Relaxed structures from a DFT study of these cases:
- WF6 adsorbed on a full inhibitor layer of (dimethylamino)trimethylsilane (bound by SiMe3(NMe2) + H* → SiC3H9* + C2H7N; 2.7 per nm²) on amorphous Al2O3 with 7.2 OH per nm²
- the reaction O-[C3H9Si]* + WF6 → O-WF5* + [C3H9Si]F at a full inhibitor layer of (dimethylamino)trimethylsilane (bound by SiMe3(NMe2) + H* → SiC3H9* + C2H7N; 2.7 per nm²) on amorphous Al2O3 with 7.2 OH per nm²
- the reaction WF6 → WF5* + F* at a full inhibitor layer of (dimethylamino)trimethylsilane (bound by SiMe3(NMe2) + H* → SiC3H9* + C2H7N; 2.7 per nm²) on amorphous Al2O3 with 7.2 OH per nm²
- the reaction O-H* + WF6 → O-WF5* + HF at a full inhibitor layer of (dimethylamino)trimethylsilane (bound by SiMe3(NMe2) + H* → SiC3H9* + C2H7N; 2.7 per nm²) on amorphous Al2O3 with 7.2 OH per nm²
- WF6 adsorbed on a full inhibitor layer of (dimethylamino)trimethylsilane (bound by SiMe3(NMe2) + H* → SiC3H9* + C2H7N; 2.7 per nm²), less one molecule per cell, on amorphous Al2O3 with 7.2 OH per nm²
- the reaction O-H* + WF6 → O-WF5* + HF at a full inhibitor layer of (dimethylamino)trimethylsilane (bound by SiMe3(NMe2) + H* → SiC3H9* + C2H7N; 2.7 per nm²), less one molecule per cell, on amorphous Al2O3 with 7.2 OH per nm²
- the reaction O-[C3H9Si]* + WF6 → O-WF5* + [C3H9Si]F at a full inhibitor layer of (dimethylamino)trimethylsilane (bound by SiMe3(NMe2) + H* → SiC3H9* + C2H7N; 2.7 per nm²), less one molecule per cell, on amorphous Al2O3 with 7.2 OH per nm²

They can include metastable forms and reference structures, such as a clean host or a free molecule. Learned potentials proposed many of the starting structures, and made any amorphous part.

A slab (Al36C9F5H37O61Si3W), relaxed in r2SCAN+rVV10 with the first 52 atoms held:
152
Lattice="10.3634 0 0 -0.0736 10.699 0 0 0 27.5" pbc="T T F"
H 0.559 4.656 6
H 9.607 0.713 6.199
H 5.632 10.403 6.731
O 0.467 5.129 6.829
O 9.748 10.666 6.761
H 9.216 6.821 7.071
O 5.081 10.394 7.52
H 5.85 3.325 7.611
H 1.074 0.032 7.696
O 8.667 6.339 7.703
O 9.895 2.857 7.856
O 7.309 9.059 7.923
O 7.394 1.112 8.008
O 5.21 2.731 8.013
O 2.407 3.369 8.13
Al 9.449 4.684 8.081
Al 1.776 5.05 8.104
O 2.843 6.349 8.106
Al 8.641 10.293 8.097
O 1.708 0.529 8.281
Al 1.059 2.227 8.485
Al 5.694 1.061 8.626
O 7.882 4.029 8.639
O 9.609 8.793 8.656
Al 8.473 2.212 8.85
Al 5.698 9.097 8.78
Al 8.071 7.672 8.858
O 3.776 9.044 9.201
Al 3.864 3.176 9.336
O 0.419 4.942 9.326
O 9.387 0.712 9.424
Al 3.141 7.388 9.432
O 4.031 1.361 9.509
O 6.329 7.542 9.528
Al 2.936 10.63 9.5
O 5.972 10.427 9.972
Al 6.879 4.149 10.114
O 0.801 2.328 10.245
O 5.134 4.168 10.174
Al 10.305 8.272 10.16
O 1.593 7.613 10.329
O 9.011 7.104 10.36
O 7.605 2.534 10.503
O 2.728 4.054 10.619
Al 0.226 0.58 10.739
O 4.096 6.629 10.674
Al 0.954 4.024 10.781
O 1.936 10.629 10.955
O 7.274 5.504 11.122
Al 5.875 6.843 11.183
O 9.971 9.604 11.252
Al 4.009 4.947 11.604
Al 5.869 10.12 11.644
Al 8.882 5.937 11.684
O 10.055 4.579 11.905
Al 7.991 1.819 12.098
Al 2.011 7.281 12.091
O 9.694 1.259 12.227
O 6.384 8.467 12.207
O 4.39 10.543 12.533
O 6.863 0.547 12.601
O 2.485 5.644 12.565
O 5.246 5.965 12.608
O 0.306 7.455 12.678
Al 2.551 10.402 12.706
O 4.466 3.598 12.823
Al 10.113 9.146 12.897
O 7.583 3.143 13.142
O 2.739 8.554 13.089
O 2.326 1.417 13.352
O 8.646 5.951 13.48
O 0.857 10.262 13.573
Al 0.369 1.245 13.725
Al 9.715 4.377 13.74
Al 3.517 2.54 13.849
Al 6.006 3.366 13.792
Al 7.115 8.556 13.886
O 8.86 8.644 13.98
Al 5.432 0.24 14.052
O 0.22 2.921 14.152
Al 2.292 5.368 14.303
Al 5.183 6.173 14.311
Al 10.007 7.051 14.445
O 5.101 1.912 14.511
O 0.591 5.52 14.519
O 3.536 6.558 14.835
O 6.535 7.179 14.778
O 2.751 3.752 14.917
O 6.091 4.75 14.9
O 6.729 10.045 14.851
Al 2.89 8.313 14.976
O 3.99 9.93 14.957
Al 7.699 5.63 15.078
O 1.035 8.044 15.204
O 9.417 1.038 15.275
O 8.745 4.174 15.315
H 2.029 3.415 15.562
Al 9.771 2.788 15.81
O 8.896 6.745 15.9
H 4.017 10.07 15.916
Al 8.129 10.586 15.87
H 0.936 8.161 16.158
H 8.612 7.599 16.291
O 0.944 2.995 16.663
O 3.018 8.38 16.747
O 8.607 9.261 16.888
O 7.302 0.937 17.129
H 3.49 4.674 17.116
F 5.987 3.188 17.217
H 5.048 6.064 17.287
H 6.187 7.423 17.334
F 8.863 2.797 17.448
H 2.138 5.781 17.396
H 5.635 9.983 17.588
H 3.577 1.972 17.795
C 2.68 4.923 17.803
C 5.344 6.95 17.848
H 0.434 7.133 17.939
H 1.05 10.124 17.975
Si 1.635 3.416 18.103
Si 3.97 8.222 18.058
H 4.13 10.68 18.229
H 10.286 0.666 18.338
W 7.166 2.261 18.3
C 4.83 9.849 18.313
Si 9.234 9.074 18.413
H 9.208 6.599 18.473
C 2.836 2.088 18.591
C 9.968 7.37 18.608
C 0.196 10.367 18.616
H 3.148 5.241 18.736
H 2.363 1.124 18.767
H 5.703 6.603 18.822
F 7.446 3.941 19.081
H 10.021 4.459 19.207
H 5.273 9.912 19.307
F 5.773 1.742 19.356
H 3.377 2.37 19.497
C 0.424 3.733 19.479
F 8.252 1.551 19.624
H 2.331 7.045 19.581
H -0.016 7.288 19.631
C 2.979 7.918 19.615
H 7.222 8.339 19.629
H 0.554 10.423 19.647
C 7.937 9.156 19.748
H 10.288 2.825 19.819
H 2.356 8.788 19.832
H 7.383 10.088 19.798
H 0.979 4.14 20.33
H 3.668 7.795 20.456
H 8.434 9.019 20.712

A slab (Al36C9F6H38O61Si3W), relaxed in r2SCAN+rVV10 with the first 52 atoms held:
154
Lattice="10.3634 0 0 -0.0736 10.699 0 0 0 27.5" pbc="T T F"
H 0.559 4.656 6
H 9.607 0.713 6.199
H 5.632 10.403 6.731
O 0.467 5.129 6.829
O 9.748 10.666 6.761
H 9.216 6.821 7.071
O 5.081 10.394 7.52
H 5.85 3.325 7.611
H 1.074 0.032 7.696
O 8.667 6.339 7.703
O 9.895 2.857 7.856
O 7.309 9.059 7.923
O 7.394 1.112 8.008
O 5.21 2.731 8.013
O 2.407 3.369 8.13
Al 9.449 4.684 8.081
Al 1.776 5.05 8.104
O 2.843 6.349 8.106
Al 8.641 10.293 8.097
O 1.708 0.529 8.281
Al 1.059 2.227 8.485
Al 5.694 1.061 8.626
O 7.882 4.029 8.639
O 9.609 8.793 8.656
Al 8.473 2.212 8.85
Al 5.698 9.097 8.78
Al 8.071 7.672 8.858
O 3.776 9.044 9.201
Al 3.864 3.176 9.336
O 0.419 4.942 9.326
O 9.387 0.712 9.424
Al 3.141 7.388 9.432
O 4.031 1.361 9.509
O 6.329 7.542 9.528
Al 2.936 10.63 9.5
O 5.972 10.427 9.972
Al 6.879 4.149 10.114
O 0.801 2.328 10.245
O 5.134 4.168 10.174
Al 10.305 8.272 10.16
O 1.593 7.613 10.329
O 9.011 7.104 10.36
O 7.605 2.534 10.503
O 2.728 4.054 10.619
Al 0.226 0.58 10.739
O 4.096 6.629 10.674
Al 0.954 4.024 10.781
O 1.936 10.629 10.955
O 7.274 5.504 11.122
Al 5.875 6.843 11.183
O 9.971 9.604 11.252
Al 4.009 4.947 11.604
Al 5.988 10.087 11.636
Al 8.898 5.906 11.711
O 10.057 4.501 11.935
Al 8.052 1.806 12.077
Al 1.972 7.343 12.127
O 9.761 1.25 12.25
O 6.388 8.413 12.206
O 4.462 10.525 12.435
Al 2.684 10.435 12.537
O 6.95 0.541 12.562
O 5.212 5.976 12.622
O 2.55 5.761 12.669
O 0.259 7.442 12.671
O 4.516 3.555 12.759
Al 10.018 9.115 12.906
O 2.594 8.703 13.062
O 7.708 3.107 13.191
O 2.315 1.309 13.304
O 8.599 5.899 13.466
Al 3.503 2.498 13.733
Al 6.056 3.27 13.779
O 0.773 10.164 13.777
Al 0.244 1.168 13.851
Al 9.491 4.271 13.854
Al 7.029 8.407 13.935
Al 5.335 0.171 14.029
O 8.773 8.567 13.965
Al 2.148 5.304 14.316
Al 5.222 6.02 14.32
O 5.055 1.855 14.434
Al 9.843 6.94 14.399
O 0.144 2.823 14.458
O 0.459 5.429 14.508
O 2.465 3.606 14.632
H 1.457 3.226 14.686
O 6.564 9.936 14.768
O 6.031 4.596 14.903
O 6.43 7.097 14.902
Al 2.001 9.348 14.897
O 3.838 9.963 14.878
O 9.29 0.801 15.067
O 0.966 7.891 15.246
O 3.593 6.06 15.266
O 8.594 4.092 15.443
Al 7.513 5.496 15.682
H 3.964 10.133 15.825
Al 7.873 10.619 15.81
Al 9.107 2.46 15.935
O 8.869 6.749 15.932
H 0.791 7.888 16.201
O 7.418 1.576 16.336
H 8.538 7.585 16.308
O 1.85 10.141 16.456
H 3.231 2.352 16.667
F 1.914 5.157 16.944
O 8.092 9.384 16.979
H 5.14 0.414 17.054
H 6.915 1.843 17.11
F 4.474 4.433 17.225
W 3.537 5.995 17.216
F 4.994 7.084 17.234
F 6.942 5.43 17.264
H 1.616 2.405 17.41
F 2.566 7.559 17.431
C 2.634 2.031 17.522
O 9.785 2.468 17.523
H 4.783 9.451 17.609
Si 2.689 0.185 17.703
C 4.48 10.492 17.742
H 9.65 5.413 17.808
H 10.148 7.325 17.922
H 0.433 8.981 17.968
H 3.078 2.495 18.409
C 10.15 8.262 18.474
Si 8.439 8.982 18.543
H 7.046 3.724 18.573
H 4.885 0.083 18.745
H 7.12 6.859 18.733
C 9.867 5.041 18.808
Si 9.44 3.239 18.928
H 0.559 5.22 19.027
F 3.431 5.789 19.038
H 9.044 0.606 19.158
H 7.212 2.118 19.337
C 7.602 3.135 19.307
C 7.199 7.803 19.269
H 6.209 8.267 19.314
C 2.005 10.401 19.394
H 9.279 5.63 19.516
H 0.214 8.053 19.456
H 0.941 10.588 19.533
H 2.203 9.354 19.626
C 8.429 10.485 19.626
H 7.485 0.116 19.84
H 2.616 0.316 20.123
H 1.17 2.615 20.081
H 7.397 3.583 20.284
H 7.5 7.589 20.3
C 0.111 2.599 20.354
H 8.905 10.266 20.586
H 10.233 1.602 20.715
H -0.013 3.294 21.19

A slab (Al36C9H38O61Si3), relaxed in r2SCAN+rVV10 with the first 52 atoms held:
147
Lattice="10.3634 0 0 -0.0736 10.699 0 0 0 27.5" pbc="T T F"
H 0.559 4.656 6
H 9.607 0.713 6.199
H 5.632 10.403 6.731
O 0.467 5.129 6.829
O 9.748 10.666 6.761
H 9.216 6.821 7.071
O 5.081 10.394 7.52
H 5.85 3.325 7.611
H 1.074 0.032 7.696
O 8.667 6.339 7.703
O 9.895 2.857 7.856
O 7.309 9.059 7.923
O 7.394 1.112 8.008
O 5.21 2.731 8.013
O 2.407 3.369 8.13
Al 9.449 4.684 8.081
Al 1.776 5.05 8.104
O 2.843 6.349 8.106
Al 8.641 10.293 8.097
O 1.708 0.529 8.281
Al 1.059 2.227 8.485
Al 5.694 1.061 8.626
O 7.882 4.029 8.639
O 9.609 8.793 8.656
Al 8.473 2.212 8.85
Al 5.698 9.097 8.78
Al 8.071 7.672 8.858
O 3.776 9.044 9.201
Al 3.864 3.176 9.336
O 0.419 4.942 9.326
O 9.387 0.712 9.424
Al 3.141 7.388 9.432
O 4.031 1.361 9.509
O 6.329 7.542 9.528
Al 2.936 10.63 9.5
O 5.972 10.427 9.972
Al 6.879 4.149 10.114
O 0.801 2.328 10.245
O 5.134 4.168 10.174
Al 10.305 8.272 10.16
O 1.593 7.613 10.329
O 9.011 7.104 10.36
O 7.605 2.534 10.503
O 2.728 4.054 10.619
Al 0.226 0.58 10.739
O 4.096 6.629 10.674
Al 0.954 4.024 10.781
O 1.936 10.629 10.955
O 7.274 5.504 11.122
Al 5.875 6.843 11.183
O 9.971 9.604 11.252
Al 4.009 4.947 11.604
Al 5.873 10.112 11.633
Al 8.894 5.923 11.701
O 10.062 4.543 11.951
Al 8.004 1.817 12.091
Al 1.999 7.279 12.083
O 9.722 1.302 12.216
O 6.374 8.456 12.199
O 4.378 10.558 12.474
O 6.856 0.56 12.577
O 2.484 5.654 12.574
O 5.239 5.976 12.62
O 0.286 7.434 12.664
Al 2.55 10.397 12.686
O 4.491 3.601 12.804
Al 10.101 9.137 12.9
O 2.747 8.537 13.069
O 7.603 3.119 13.174
O 2.301 1.431 13.32
O 8.624 5.926 13.504
O 0.89 10.231 13.535
Al 0.366 1.21 13.739
Al 3.507 2.549 13.796
Al 6.011 3.353 13.806
Al 9.695 4.329 13.827
Al 7.083 8.528 13.882
Al 5.403 0.254 13.994
O 8.834 8.606 13.965
Al 2.262 5.408 14.313
Al 5.148 6.168 14.324
O 0.209 2.874 14.377
Al 9.966 7.035 14.433
O 5.064 1.915 14.492
O 0.554 5.504 14.527
O 2.586 3.718 14.803
O 6.511 7.16 14.806
O 6.646 10.016 14.784
H 1.631 3.345 14.855
O 6.036 4.734 14.927
O 3.51 6.569 14.879
O 3.964 9.955 14.865
O 9.435 0.822 14.997
Al 2.866 8.347 14.952
Al 7.655 5.63 15.09
O 1.013 8.006 15.179
O 8.638 4.155 15.348
Al 8.032 10.657 15.744
Al 9.252 2.519 15.802
H 4.039 10.096 15.819
O 8.877 6.752 15.933
H 0.915 8.118 16.135
O 7.63 1.608 16.345
H 8.564 7.608 16.283
O 3.008 8.539 16.71
H 1.28 0.415 16.798
O 8.322 9.42 16.916
H 7.027 1.877 17.039
H 0.728 5.619 17.086
H 3.96 1.014 17.178
O 10.166 2.624 17.253
H 2.174 4.66 17.452
H 0.306 9.764 17.457
C 1.133 10.445 17.661
H 5.085 10.516 17.715
H 5.652 8.207 17.84
C 4.163 0.227 17.913
C 1.238 5.048 17.866
Si 2.756 9.579 17.934
H 6.818 6.898 17.998
H 8.412 4.988 18.356
C 6.497 7.851 18.432
H 0.904 0.374 18.5
Si 0.134 3.656 18.459
Si 7.943 9.036 18.473
H 9.795 7.383 18.638
H 1.499 5.733 18.676
H 4.211 0.718 18.889
H 6.765 0.424 19.097
C 8.901 4.38 19.123
C 9.374 8.156 19.287
H 8.507 0.581 19.36
H 8.207 3.59 19.425
H 6.139 7.626 19.44
C 7.584 10.595 19.439
H 1.955 2.318 19.49
H 2.102 7.885 19.614
C 2.83 8.698 19.574
H 10.173 8.842 19.566
H 3.817 8.266 19.745
C 1.019 2.758 19.844
H 9.069 5.022 19.991
H 9.03 7.658 20.198
H 0.411 1.955 20.269
H 2.612 9.382 20.398
H 7.437 10.368 20.499
H 1.265 3.449 20.654

A slab (Al36C9F6H38O61Si3W), relaxed in r2SCAN+rVV10 with the first 52 atoms held:
154
Lattice="10.3634 0 0 -0.0736 10.699 0 0 0 27.5" pbc="T T F"
H 0.559 4.656 6
H 9.607 0.713 6.199
H 5.632 10.403 6.731
O 0.467 5.129 6.829
O 9.748 10.666 6.761
H 9.216 6.821 7.071
O 5.081 10.394 7.52
H 5.85 3.325 7.611
H 1.074 0.032 7.696
O 8.667 6.339 7.703
O 9.895 2.857 7.856
O 7.309 9.059 7.923
O 7.394 1.112 8.008
O 5.21 2.731 8.013
O 2.407 3.369 8.13
Al 9.449 4.684 8.081
Al 1.776 5.05 8.104
O 2.843 6.349 8.106
Al 8.641 10.293 8.097
O 1.708 0.529 8.281
Al 1.059 2.227 8.485
Al 5.694 1.061 8.626
O 7.882 4.029 8.639
O 9.609 8.793 8.656
Al 8.473 2.212 8.85
Al 5.698 9.097 8.78
Al 8.071 7.672 8.858
O 3.776 9.044 9.201
Al 3.864 3.176 9.336
O 0.419 4.942 9.326
O 9.387 0.712 9.424
Al 3.141 7.388 9.432
O 4.031 1.361 9.509
O 6.329 7.542 9.528
Al 2.936 10.63 9.5
O 5.972 10.427 9.972
Al 6.879 4.149 10.114
O 0.801 2.328 10.245
O 5.134 4.168 10.174
Al 10.305 8.272 10.16
O 1.593 7.613 10.329
O 9.011 7.104 10.36
O 7.605 2.534 10.503
O 2.728 4.054 10.619
Al 0.226 0.58 10.739
O 4.096 6.629 10.674
Al 0.954 4.024 10.781
O 1.936 10.629 10.955
O 7.274 5.504 11.122
Al 5.875 6.843 11.183
O 9.971 9.604 11.252
Al 4.009 4.947 11.604
Al 5.871 10.121 11.64
Al 8.891 5.916 11.706
O 10.078 4.549 11.966
Al 8.006 1.816 12.094
Al 2.005 7.274 12.075
O 9.729 1.306 12.224
O 6.377 8.458 12.185
O 4.375 10.548 12.512
O 6.862 0.558 12.577
O 2.476 5.647 12.567
O 5.241 5.97 12.61
O 0.313 7.457 12.694
Al 2.537 10.418 12.672
O 4.5 3.599 12.8
Al 10.111 9.154 12.901
O 2.749 8.553 13.042
O 7.602 3.112 13.177
O 2.295 1.45 13.291
O 8.653 5.942 13.51
O 0.896 10.247 13.545
Al 0.355 1.226 13.763
Al 3.505 2.554 13.781
Al 6.015 3.335 13.813
Al 9.727 4.358 13.858
Al 7.101 8.525 13.858
Al 5.38 0.23 14.033
O 8.85 8.625 13.968
Al 2.277 5.404 14.313
Al 5.177 6.157 14.315
O 0.217 2.887 14.426
O 5.04 1.899 14.491
Al 9.981 7.066 14.455
O 0.579 5.542 14.566
O 2.597 3.721 14.798
O 3.527 6.594 14.799
O 6.539 7.152 14.763
O 6.632 9.987 14.77
H 1.641 3.349 14.872
O 6.047 4.724 14.921
Al 2.889 8.336 14.875
O 9.419 0.84 15.009
O 3.947 9.873 14.952
Al 7.662 5.65 15.103
O 1.065 8.07 15.232
O 8.645 4.18 15.345
Al 7.995 10.67 15.73
H 2.422 1.108 15.838
Al 9.179 2.528 15.812
O 8.886 6.784 15.936
H 4.102 10.06 15.895
O 7.512 1.631 16.213
H 0.872 8.259 16.159
H 8.557 7.617 16.328
O 3.175 8.253 16.762
C 2.182 0.89 16.882
H 6.852 1.88 16.864
H 4.605 3.232 16.944
O 8.35 9.471 16.911
H 1.765 10.554 16.932
H 1.345 1.528 17.179
F 5.208 6.583 17.178
F 4.857 0.288 17.291
F 2.704 5.766 17.255
O 9.889 2.597 17.386
C 4.207 2.945 17.922
H 7.411 4.423 17.901
H 0.17 5.586 17.887
Si 3.65 1.186 17.972
H 3.351 3.596 18.114
W 3.662 7.152 18.081
H 0.571 9.105 18.547
H 8.743 6.901 18.629
Si 8.474 9.367 18.557
H 0.177 0.106 18.725
H 4.955 3.179 18.681
Si 9.577 3.459 18.739
C 7.758 3.92 18.809
C 0.266 4.993 18.8
H 7.042 7.358 18.755
H 1.317 4.724 18.914
H 7.528 0.881 19.042
H 7.137 3.033 18.958
F 4.7 8.388 18.992
C 10.226 9.784 19.028
C 8.054 7.627 19.062
H 6.256 10.276 19.123
F 2.221 7.567 19.167
F 4.124 5.844 19.359
C 7.282 10.552 19.365
H 7.55 4.594 19.644
C 3.411 0.561 19.696
H -0.001 5.623 19.652
H 2.951 10.24 19.719
H 8.106 7.521 20.149
H 0.03 9.702 20.105
H 2.697 1.196 20.225
H 4.35 0.585 20.253
H 0.66 2.139 20.266
C 9.979 2.463 20.269
H 9.358 1.574 20.382
H 7.389 10.528 20.453
H 9.837 3.085 21.158

A slab (Al36C6F5H29O61Si2W), relaxed in r2SCAN+rVV10 with the first 52 atoms held:
140
Lattice="10.3634 0 0 -0.0736 10.699 0 0 0 27.5" pbc="T T F"
H 0.559 4.656 6
H 9.607 0.713 6.199
H 5.632 10.403 6.731
O 0.467 5.129 6.829
O 9.748 10.666 6.761
H 9.216 6.821 7.071
O 5.081 10.394 7.52
H 5.85 3.325 7.611
H 1.074 0.032 7.696
O 8.667 6.339 7.703
O 9.895 2.857 7.856
O 7.309 9.059 7.923
O 7.394 1.112 8.008
O 5.21 2.731 8.013
O 2.407 3.369 8.13
Al 9.449 4.684 8.081
Al 1.776 5.05 8.104
O 2.843 6.349 8.106
Al 8.641 10.293 8.097
O 1.708 0.529 8.281
Al 1.059 2.227 8.485
Al 5.694 1.061 8.626
O 7.882 4.029 8.639
O 9.609 8.793 8.656
Al 8.473 2.212 8.85
Al 5.698 9.097 8.78
Al 8.071 7.672 8.858
O 3.776 9.044 9.201
Al 3.864 3.176 9.336
O 0.419 4.942 9.326
O 9.387 0.712 9.424
Al 3.141 7.388 9.432
O 4.031 1.361 9.509
O 6.329 7.542 9.528
Al 2.936 10.63 9.5
O 5.972 10.427 9.972
Al 6.879 4.149 10.114
O 0.801 2.328 10.245
O 5.134 4.168 10.174
Al 10.305 8.272 10.16
O 1.593 7.613 10.329
O 9.011 7.104 10.36
O 7.605 2.534 10.503
O 2.728 4.054 10.619
Al 0.226 0.58 10.739
O 4.096 6.629 10.674
Al 0.954 4.024 10.781
O 1.936 10.629 10.955
O 7.274 5.504 11.122
Al 5.875 6.843 11.183
O 9.971 9.604 11.252
Al 4.009 4.947 11.604
Al 5.875 10.115 11.637
Al 8.89 5.921 11.706
O 10.077 4.559 11.959
Al 8.002 1.819 12.095
Al 2.004 7.279 12.081
O 9.724 1.31 12.202
O 6.378 8.456 12.187
O 4.378 10.538 12.508
O 6.856 0.56 12.577
O 2.486 5.654 12.575
O 5.234 5.977 12.619
O 0.311 7.458 12.693
Al 2.543 10.412 12.679
O 4.491 3.604 12.816
Al 10.106 9.152 12.9
O 2.757 8.543 13.067
O 7.592 3.115 13.176
O 2.304 1.443 13.302
O 8.647 5.939 13.511
O 0.895 10.247 13.532
Al 0.362 1.231 13.724
Al 3.505 2.552 13.803
Al 6.01 3.343 13.822
Al 9.725 4.365 13.844
Al 7.095 8.524 13.865
Al 5.388 0.241 14.018
O 8.845 8.621 13.964
Al 2.276 5.401 14.311
Al 5.165 6.16 14.325
O 0.226 2.894 14.364
O 5.05 1.902 14.5
Al 9.977 7.072 14.463
O 0.578 5.549 14.554
O 2.59 3.72 14.813
O 6.528 7.154 14.772
O 6.631 9.995 14.775
O 9.401 0.844 14.934
H 1.631 3.347 14.866
O 6.046 4.731 14.933
O 3.516 6.579 14.867
Al 2.875 8.339 14.909
O 3.907 9.934 14.951
Al 7.664 5.641 15.106
O 1.052 8.08 15.242
O 8.657 4.166 15.347
Al 8.022 10.66 15.716
Al 9.236 2.512 15.779
O 8.878 6.774 15.936
H 4.08 10.113 15.89
H 0.83 8.364 16.14
O 7.602 1.61 16.309
H 8.558 7.608 16.338
O 3.177 8.348 16.783
O 8.438 9.438 16.855
H 7.071 1.829 17.077
H 0.598 5.529 17.145
O 10.172 2.518 17.217
F 5.39 7.086 17.376
F 5.174 9.82 17.414
H 2.081 4.652 17.585
H 0.69 0.127 17.773
C 1.101 4.982 17.947
H 1.038 9.103 17.968
W 4.266 8.338 18.197
H 8.243 4.715 18.31
Si 8.991 9.483 18.417
C 0.437 9.926 18.369
Si 0.053 3.523 18.478
H 9.46 7.068 18.637
H 1.277 5.671 18.777
H 8.395 1.075 19.009
C 8.762 4.156 19.095
F 3.439 6.986 19.134
H 7.786 7.414 19.091
C 8.811 7.783 19.147
F 3.317 9.551 19.216
H 6.973 10.642 19.286
C 8.126 0.081 19.373
H 8.114 3.337 19.415
H 0.83 10.114 19.37
H 1.857 2.16 19.5
F 5.641 8.445 19.478
C 0.918 2.599 19.848
H 8.875 4.832 19.945
H 0.297 1.787 20.233
H 9.099 7.791 20.202
H 8.378 0.044 20.436
H 1.151 3.264 20.683

A slab (Al36C6F6H30O61Si2W), relaxed in r2SCAN+rVV10 with the first 52 atoms held:
142
Lattice="10.3634 0 0 -0.0736 10.699 0 0 0 27.5" pbc="T T F"
H 0.559 4.656 6
H 9.607 0.713 6.199
H 5.632 10.403 6.731
O 0.467 5.129 6.829
O 9.748 10.666 6.761
H 9.216 6.821 7.071
O 5.081 10.394 7.52
H 5.85 3.325 7.611
H 1.074 0.032 7.696
O 8.667 6.339 7.703
O 9.895 2.857 7.856
O 7.309 9.059 7.923
O 7.394 1.112 8.008
O 5.21 2.731 8.013
O 2.407 3.369 8.13
Al 9.449 4.684 8.081
Al 1.776 5.05 8.104
O 2.843 6.349 8.106
Al 8.641 10.293 8.097
O 1.708 0.529 8.281
Al 1.059 2.227 8.485
Al 5.694 1.061 8.626
O 7.882 4.029 8.639
O 9.609 8.793 8.656
Al 8.473 2.212 8.85
Al 5.698 9.097 8.78
Al 8.071 7.672 8.858
O 3.776 9.044 9.201
Al 3.864 3.176 9.336
O 0.419 4.942 9.326
O 9.387 0.712 9.424
Al 3.141 7.388 9.432
O 4.031 1.361 9.509
O 6.329 7.542 9.528
Al 2.936 10.63 9.5
O 5.972 10.427 9.972
Al 6.879 4.149 10.114
O 0.801 2.328 10.245
O 5.134 4.168 10.174
Al 10.305 8.272 10.16
O 1.593 7.613 10.329
O 9.011 7.104 10.36
O 7.605 2.534 10.503
O 2.728 4.054 10.619
Al 0.226 0.58 10.739
O 4.096 6.629 10.674
Al 0.954 4.024 10.781
O 1.936 10.629 10.955
O 7.274 5.504 11.122
Al 5.875 6.843 11.183
O 9.971 9.604 11.252
Al 4.009 4.947 11.604
Al 5.874 10.112 11.633
Al 8.895 5.923 11.705
O 10.076 4.551 11.961
Al 8.008 1.818 12.095
Al 1.998 7.274 12.075
O 9.729 1.309 12.22
O 6.377 8.456 12.198
O 4.379 10.554 12.487
O 6.858 0.558 12.573
O 2.501 5.662 12.593
O 5.234 5.983 12.622
O 0.292 7.433 12.661
Al 2.548 10.416 12.668
O 4.488 3.607 12.822
Al 10.111 9.139 12.898
O 2.747 8.543 13.047
O 7.593 3.115 13.176
O 2.31 1.44 13.318
O 8.638 5.929 13.509
O 0.902 10.237 13.512
Al 0.38 1.214 13.752
Al 3.509 2.55 13.819
Al 6.01 3.344 13.824
Al 9.721 4.342 13.843
Al 7.096 8.53 13.879
Al 5.415 0.24 13.999
O 8.845 8.606 13.961
Al 2.277 5.414 14.329
Al 5.157 6.175 14.324
O 0.224 2.88 14.392
Al 9.971 7.049 14.439
O 5.06 1.897 14.497
O 0.573 5.528 14.547
O 2.603 3.731 14.83
O 6.519 7.163 14.8
O 6.667 10.016 14.778
H 1.653 3.354 14.902
O 6.038 4.74 14.933
O 3.514 6.607 14.913
Al 2.841 8.374 14.892
O 4.037 9.834 14.898
O 9.446 0.819 14.992
Al 7.665 5.633 15.097
O 1.012 8.057 15.172
O 8.653 4.159 15.344
Al 8.042 10.666 15.746
Al 9.253 2.512 15.803
H 4.156 10.047 15.841
O 8.885 6.763 15.933
H 0.799 8.33 16.079
O 7.606 1.625 16.295
H 8.588 7.61 16.319
F 1.863 10.688 16.277
O 2.925 8.531 16.792
O 8.317 9.444 16.933
H 7.063 1.87 17.046
H 0.685 5.557 17.207
H 5.64 8.299 17.248
O 10.106 2.571 17.295
H 3.505 7.935 17.279
F 4.146 10.569 17.53
H 2.028 4.572 17.829
F 0.761 9.177 17.77
H 8.181 4.971 17.945
H 6.558 6.931 17.899
W 2.335 10.161 18.024
C 1.052 5.003 18.076
C 6.21 7.946 18.111
F 2.489 1.301 18.2
Si 7.654 9.11 18.408
Si 10.203 3.642 18.518
H 6.281 0.427 18.671
C 8.509 4.403 18.819
H 1.194 5.711 18.897
H 7.761 3.632 19.031
H 9.38 7.437 18.996
H 5.548 7.896 18.978
H 7.947 0.735 19.221
F 3.245 9.006 19.163
C 7.064 10.698 19.198
C 8.889 8.266 19.513
F 1.436 10.459 19.619
H 8.517 5.087 19.672
H 9.664 8.95 19.861
H 1.401 2.463 20.06
C 0.37 2.813 20.103
H 6.747 10.523 20.229
H 10.104 1.95 20.333
H 8.379 7.856 20.389
H 0.287 3.514 20.939
